Relaxed crystal structures

Ca5V3O13 (P63/m), relaxed in r2SCAN:
{"group": "P6_3/m", "cell": {"a": 9.872, "c": 6.879}, "sites": [["Ca", "4f", "1/3", "2/3", 0.0027], ["Ca", "6h", 0.2534, 0.0135, 0.25], ["V", "6h", 0.4037, 0.3733, 0.25], ["O", "2a", 0, 0, 0.25], ["O", "6h", 0.1649, 0.6642, 0.25], ["O", "6h", 0.5313, 0.1369, 0.25], ["O", "12i", 0.0884, 0.3396, 0.5545]]}

Ca4Fe5VO14 (Pma2), relaxed in r2SCAN:
{"group": "Pma2", "cell": {"a": 11.18, "b": 11.374, "c": 5.223}, "sites": [["Ca", "2c", 0.25, 0.8781, 0.5566], ["Ca", "2c", 0.25, 0.5823, 0.51], ["Ca", "4d", 0.0747, 0.289, 0.5039], ["V", "2c", 0.25, 0.0838, 0.9533], ["Fe", "2a", 0, 0, 0.0633], ["Fe", "2b", 0, 0.5, 0.0024], ["Fe", "2c", 0.25, 0.3816, 0.9712], ["Fe", "4d", 0.103, 0.7475, 0.0488], ["O", "2c", 0.25, 0.2263, 0.8224], ["O", "2c", 0.25, 0.7757, 0.1919], ["O", "2c", 0.25, 0.0682, 0.2684], ["O", "2c", 0.25, 0.3798, 0.3178], ["O", "4d", 0.1126, 0.7345, 0.7017], ["O", "4d", 0.1311, 0.0079, 0.822], ["O", "4d", 0.1224, 0.446, 0.7936], ["O", "4d", 0.002, 0.8555, 0.2094], ["O", "4d", 0.0598, 0.6113, 0.2304]]}

CaMn3O4 (I-42m), relaxed in r2SCAN:
{"group": "I-42m", "cell": {"a": 4.85, "c": 9.368}, "sites": [["Ca", "2a", 0, 0, 0], ["Mn", "2b", 0, 0, 0.5], ["Mn", "4d", 0, 0.5, 0.25], ["O", "8i", 0.2687, 0.2687, 0.134]]}

CaFe3O4 (I-42m), relaxed in r2SCAN:
{"group": "I-42m", "cell": {"a": 5.403, "c": 6.454}, "sites": [["Ca", "2a", 0, 0, 0], ["Fe", "2b", 0, 0, 0.5], ["Fe", "4d", 0, 0.5, 0.25], ["O", "8i", 0.3004, 0.3004, 0.2046]]}

FeO (I-4m2), relaxed in r2SCAN:
{"group": "I-4m2", "cell": {"a": 3.459, "c": 3.888}, "sites": [["Fe", "2a", 0, 0, 0], ["O", "2c", 0, 0.5, 0.25]]}

Ca2MnV3O6 (C2/m), relaxed in r2SCAN:
{"group": "C2/m", "cell": {"a": 5.48, "b": 9.534, "c": 5.408, "beta": 109.93}, "sites": [["Ca", "4g", 0, 0.1669, 0], ["Mn", "2b", 0, 0.5, 0], ["V", "2c", 0, 0, 0.5], ["V", "4h", 0, 0.6664, 0.5], ["O", "4i", 0.2656, 0, 0.2711], ["O", "8j", 0.2523, 0.3387, 0.2708]]}

CaMn3O4 (P21212), relaxed in r2SCAN:
{"group": "P2_12_12", "cell": {"a": 5.502, "b": 10.683, "c": 3.217}, "sites": [["Ca", "2a", 0, 0, 0.1247], ["Mn", "2b", 0, 0.5, 0.4072], ["Mn", "4c", 0.1518, 0.7317, 0.8395], ["O", "4c", 0.1513, 0.3813, 0.937], ["O", "4c", 0.1819, 0.1283, 0.6223]]}

CaMn3O4 (Pmn21), relaxed in r2SCAN:
{"group": "Pmn2_1", "cell": {"a": 6.944, "b": 5.901, "c": 5.415}, "sites": [["Ca", "2a", 0, 0.8345, 0.99], ["Mn", "2a", 0, 0.1795, 0.4951], ["Mn", "4b", 0.2509, 0.3341, -0.0083], ["O", "2a", 0, 0.8419, 0.4158], ["O", "2a", 0, 0.1973, 0.8731], ["O", "4b", 0.2339, 0.3443, 0.3677]]}

Ca2MnO3 (R3m), relaxed in r2SCAN:
{"group": "R3m", "cell": {"a": 3.379, "c": 24.977}, "sites": [["O", "3a", 0, 0, 0], ["Mn", "3a", 0, 0, 0.3735], ["O", "3a", 0, 0, 0.4488], ["Ca", "3a", 0, 0, 0.8262], ["O", "3a", 0, 0, 0.2228], ["Ca", "3a", 0, 0, 0.6046]]}

Ca7MnO8 (R-3m), relaxed in r2SCAN:
{"group": "R-3m", "cell": {"a": 3.361, "c": 65.539}, "sites": [["Ca", "3a", 0, 0, 0], ["Ca", "6c", 0, 0, 0.1273], ["Ca", "6c", 0, 0, 0.2484], ["Ca", "6c", 0, 0, 0.3758], ["Mn", "3b", 0, 0, 0.5], ["O", "6c", 0, 0, 0.0637], ["O", "6c", 0, 0, 0.1852], ["O", "6c", 0, 0, 0.3121], ["O", "6c", 0, 0, 0.4394]]}

FeVO3 (Pna21), relaxed in r2SCAN:
{"group": "Pna2_1", "cell": {"a": 5.12, "b": 8.68, "c": 9.438}, "sites": [["Fe", "4a", 0.1667, 0.155, 0.5807], ["Fe", "4a", 0.1771, 0.1536, -0.0147], ["V", "4a", 0.6676, 0.0181, 0.7914], ["V", "4a", 0.8028, 0.1589, 0.296], ["O", "4a", 0.9721, 0.3319, 0.4064], ["O", "4a", 0.5146, 0.4857, 0.4201], ["O", "4a", 0.6646, 0.9964, 0.1886], ["O", "4a", 0.1476, 0.1602, 0.1873], ["O", "4a", 0.8196, 0.1595, 0.662], ["O", "4a", 0.5207, 0.1629, 0.924]]}

Fe3VO6 (Pna21), relaxed in r2SCAN:
{"group": "Pna2_1", "cell": {"a": 5.074, "b": 8.723, "c": 9.485}, "sites": [["Fe", "4a", 0.1927, 0.1536, 0.5807], ["Fe", "4a", 0.1862, 0.1507, 1.0012], ["Fe", "4a", 0.6809, 0.0356, 0.7948], ["V", "4a", 0.8104, 0.1588, 0.3073], ["O", "4a", 0.9761, 0.322, 0.4238], ["O", "4a", 0.5124, 0.4878, 0.4254], ["O", "4a", 0.6569, 1.0016, 0.1989], ["O", "4a", 0.1543, 0.1646, 0.1981], ["O", "4a", 0.8474, 0.1662, 0.6691], ["O", "4a", 0.5311, 0.1668, 0.9323]]}

CaMn3O4 (P63mc), relaxed in r2SCAN:
{"group": "P6_3mc", "cell": {"a": 6.875, "c": 5.429}, "sites": [["Ca", "2b", "1/3", "2/3", 0], ["Mn", "6c", 0.8369, 0.1631, 0.0012], ["O", "2b", "1/3", "2/3", 0.4242], ["O", "6c", 0.8437, 0.1563, 0.3744]]}

CaMn3O4 (Pmn21), relaxed in HSE06:
{"group": "Pmn2_1", "cell": {"a": 6.975, "b": 5.979, "c": 5.426}, "sites": [["Ca", "2a", 0, 0.8366, 0.99], ["Mn", "2a", 0, 0.1789, 0.4956], ["Mn", "4b", 0.2509, 0.3364, 0.9935], ["O", "2a", 0, 0.8414, 0.414], ["O", "2a", 0, 0.1946, 0.8755], ["O", "4b", 0.2361, 0.3426, 0.3718]]}
